Relaxed structures from a DFT study of the aqueous equilibrium [Mn(HO2)(H2O)5]⁺ + HO2⁻ ⇌ [Mn(HO2)2(H2O)4] + H2O; ligand, in any protonation state: peroxide

They can include metastable forms and fragments. Learned potentials proposed many of the starting structures.

A dissolved species (10 H, 1 Mn and 8 O atoms, sextet), relaxed in B3LYP-D4 in a continuum of water:
19
pbc="F F F"
Mn -0.262 -0.184 0.254
O -0.206 -2.396 -1.62
O -0.758 -2.147 -0.277
O -1.929 0.517 1.294
O -1.828 1.942 1.644
O -0.989 0.347 -1.889
O 0.831 -0.726 2.18
O 0.5 1.967 0.336
O 1.759 -0.729 -0.759
H -0.203 -3.367 -1.675
H -2.552 2.342 1.132
H -0.867 -0.493 -2.366
H -0.45 0.993 -2.372
H 1.799 -0.77 2.118
H 0.65 -0.148 2.939
H -0.263 2.281 0.882
H 1.29 2.105 0.88
H 1.375 -1.453 -1.303
H 2.101 -0.083 -1.396

A dissolved species (8 H, 1 Mn and 7 O atoms, sextet), relaxed in B3LYP-D4 in a continuum of water:
16
pbc="F F F"
Mn -0.281 -0.045 -0.217
O -0.575 -2.998 0.077
O -0.963 -1.9 -0.817
O -1.975 1.068 0.12
O -1.675 2.446 0.535
O 0.903 1.756 0.449
O 0.518 0.397 -2.233
O 0.635 -1.122 1.508
H 1.277 0.998 -2.302
H 0.379 -2.032 1.215
H 1.379 1.66 1.288
H -2.068 2.492 1.423
H 0.009 -3.537 -0.484
H 1.602 -1.118 1.582
H 0.103 2.301 0.651
H 0.733 -0.365 -2.795

A dissolved species (6 H, 1 Mn and 6 O atoms, sextet), relaxed in B3LYP-D4 in a continuum of water:
13
pbc="F F F"
Mn 0.042 0.587 -0.396
O -1.091 0.555 -2.054
O -2.303 -0.237 -1.811
O 1.217 2.016 0.387
O 2.317 1.392 1.133
O -1.603 -0.195 0.813
O 1.601 -0.916 -0.115
H -1.456 -0.983 1.36
H 1.382 -1.753 0.326
H 2.03 1.485 2.058
H -2.116 -1.067 -2.284
H 2.172 -0.412 0.508
H -2.194 -0.471 0.076

A dissolved species (8 H, 1 Mn and 7 O atoms, sextet), relaxed in B3LYP-D4 in a continuum of water:
16
pbc="F F F"
Mn -0.162 0.14 -0.23
O -2.125 -1.691 -1.527
O -1.052 -0.749 -1.874
O -0.464 2.14 -0.598
O 0.179 3.016 0.389
O 1.855 -0.594 -0.764
O -1.658 -0.968 0.982
O 0.78 0.786 1.725
H -1.762 -2.547 -1.81
H 0.914 3.408 -0.114
H 1.905 -1.347 -1.374
H 2.478 -0.794 -0.046
H -1.331 -1.605 1.636
H -2.04 -1.496 0.238
H 0.77 1.749 1.502
H 1.711 0.553 1.864

A dissolved species (10 H, 1 Mn and 8 O atoms, sextet), relaxed in B3LYP-D4 in a continuum of water:
19
pbc="F F F"
Mn 0.221 0.115 0.089
O 0.098 0.86 2.043
O -1.219 1.432 2.359
O 1.097 1.77 -0.862
O 1.248 1.615 -2.318
O -1.957 0.826 -0.136
O 2.245 -0.826 0.524
O -0.568 -1.961 0.663
O 0.098 -0.761 -2.025
H -1.56 0.828 3.04
H 0.639 2.286 -2.672
H -2.61 0.115 -0.23
H -2.011 1.116 0.808
H 2.973 -0.186 0.582
H 2.309 -1.358 1.333
H -1.123 -1.966 1.459
H -1.101 -2.402 -0.018
H 0.678 -1.52 -2.196
H 0.543 0.018 -2.444

A dissolved species (8 H, 1 Mn and 7 O atoms, sextet), relaxed in B3LYP-D4 in a continuum of water:
16
pbc="F F F"
Mn 0.377 0.34 0.106
O -2.076 1.601 -0.701
O -0.848 1.967 0.02
O -0.178 -1.259 2.792
O -1.047 -0.9 1.692
O 1.859 0.824 -1.49
O 1.714 -0.166 1.529
O -0.912 -0.771 -1.313
H -2.729 1.513 0.014
H -1.259 -1.76 1.287
H 2.585 0.193 -1.62
H 1.513 1.005 -2.379
H 0.714 -0.898 2.409
H 2.453 -0.724 1.249
H -0.566 -0.899 -2.211
H -1.6 -0.068 -1.383

A dissolved species (10 H, 1 Mn and 8 O atoms, sextet), relaxed in B3LYP-D4 in a continuum of water:
19
pbc="F F F"
Mn -0.253 -0.058 -0.198
O -1.347 0.74 1.412
O -0.521 0.548 2.618
O 0.964 -1.019 -1.599
O 1.27 -0.164 -2.755
O -2.171 -0.967 -1.008
O -0.441 1.615 -1.728
O 1.493 1.098 0.843
O 0.119 -1.794 1.292
H -1.064 0.941 3.321
H 2.207 0.06 -2.619
H -2.806 -1.262 -0.335
H -2.043 -1.734 -1.589
H 0.237 1.226 -2.333
H -0.086 2.474 -1.45
H 1.104 1.108 1.742
H 2.324 0.604 0.928
H 1.027 -2.132 1.342
H -0.014 -1.284 2.116

A dissolved species (10 H, 1 Mn and 8 O atoms, sextet), relaxed in B3LYP-D4 in a continuum of water:
19
pbc="F F F"
Mn -0.249 -0.308 0.235
O -0.741 1.372 -1.018
O 0.456 2.127 -1.405
O -1.714 -1.294 -0.893
O -1.456 -0.866 -2.285
O 1.594 0.942 0.725
O 0.358 -1.956 1.635
O -1.384 0.424 2.032
O 1.137 -1.276 -1.376
H -1.238 0.094 -2.137
H 0.161 3.05 -1.327
H 1.433 1.612 0.017
H 1.551 1.429 1.562
H 0.94 -2.63 1.248
H 0.789 -1.693 2.464
H -1.947 1.195 1.858
H -1.966 -0.222 2.464
H 0.44 -1.293 -2.067
H 1.836 -0.705 -1.731

A dissolved species (10 H, 1 Mn and 8 O atoms, sextet), relaxed in B3LYP-D4 in a continuum of water:
19
pbc="F F F"
Mn 0.323 0.063 0.119
O -0.491 -2.124 0.539
O 0.356 -2.661 1.585
O 0.487 2.216 -0.632
O -0.906 2.582 -0.963
O -1.301 1.207 1.214
O 1.874 -0.62 -1.33
O -1.076 0.102 -1.638
O 1.506 -0.424 1.714
H -1.37 -2.092 0.958
H 0.908 -1.804 1.799
H 0.958 2.317 -1.478
H -2.153 0.751 1.289
H -1.409 1.879 0.47
H 2.576 -1.19 -0.977
H 1.561 -1.062 -2.135
H -1.941 -0.313 -1.504
H -1.227 1.103 -1.556
H 1.327 0.071 2.526

A dissolved species (8 H, 1 Mn and 7 O atoms, sextet), relaxed in B3LYP-D4 in a continuum of water:
16
pbc="F F F"
Mn -0.606 0.147 0.078
O -2.327 0.745 0.963
O -1.823 1.847 1.803
O 0.498 0.479 -2.542
O -0.729 0.924 -1.853
O -0.136 -1.754 -1.019
O 1.446 1.06 0.011
O 0.133 -0.848 1.961
H -1.804 1.449 2.69
H 0.397 0.861 -3.429
H 0.543 -2.34 -0.648
H 0.248 -1.387 -1.841
H 1.621 1.025 -0.951
H 2.18 0.584 0.431
H 0.896 -1.443 1.888
H -0.535 -1.349 2.457

A dissolved species (6 H, 1 Mn and 6 O atoms, sextet), relaxed in B3LYP-D4 in a continuum of water:
13
pbc="F F F"
Mn 0.33 0.587 -0.184
O -0.082 2.492 0.211
O -1.418 2.371 0.819
O 1.978 -0.291 -0.941
O 2.202 -1.586 -0.285
O -1.346 -0.132 -1.381
O 0.304 -0.807 1.502
H -0.504 -1.313 1.683
H -2.24 -0.047 -1.012
H 3.106 -1.492 0.06
H -2.001 2.697 0.112
H 0.966 -1.449 1.158
H -1.295 -1.032 -1.742

A dissolved species with 12 outer waters (34 H, 1 Mn and 20 O atoms, sextet), relaxed in B3LYP-D4 in a continuum of water:
55
pbc="F F F"
Mn -0.347 -0.126 -0.062
O 0.123 -2.818 -1.281
O -0.963 -2.028 -0.696
O -2.063 0.361 1.12
O -2.193 1.805 1.327
O -1.149 1.001 -1.889
O 0.871 -1.049 1.659
O 0.378 1.968 0.533
O 1.578 -0.535 -1.239
H 0.457 -3.303 -0.486
H -2.697 2.095 0.523
H -1.357 0.462 -2.699
H -0.524 1.71 -2.154
H 1.817 -0.828 1.482
H 0.699 -0.672 2.556
H -0.484 2.221 0.944
H 1.054 1.976 1.262
H 1.312 -1.453 -1.486
H 1.736 -0.03 -2.078
O 0.451 0.209 4.062
H -0.536 0.07 4.03
H 0.761 -0.273 4.843
O 0.781 2.992 -1.944
H 0.723 2.791 -0.977
H 0.582 3.934 -2.048
O 3.337 -0.194 0.848
H 2.899 -0.311 -0.025
H 4.089 -0.829 0.88
O -4.327 -0.26 -0.212
H -4.432 0.587 -0.679
H -3.501 -0.1 0.324
O -3.192 -2.059 -2.058
H -2.318 -2.142 -1.562
H -3.701 -1.442 -1.484
O 5.463 -1.95 1.053
H 5.176 -2.875 1.117
H 6.06 -1.935 0.288
O -3.388 2.334 -1.086
H -3.407 3.239 -1.43
H -2.596 1.904 -1.496
O 2.012 1.036 -3.405
H 1.673 1.854 -2.973
H 2.958 1.192 -3.547
O 2.236 1.8 2.495
H 2.755 1.12 2.013
H 1.682 1.292 3.124
O 0.858 -3.756 1.185
H 1.77 -4.07 1.279
H 0.881 -2.812 1.477
O -2.139 -0.333 3.643
H -2.149 -0.096 2.66
H -2.814 0.229 4.051
O -1.904 -0.595 -3.921
H -2.48 -1.147 -3.323
H -2.512 -0.163 -4.54
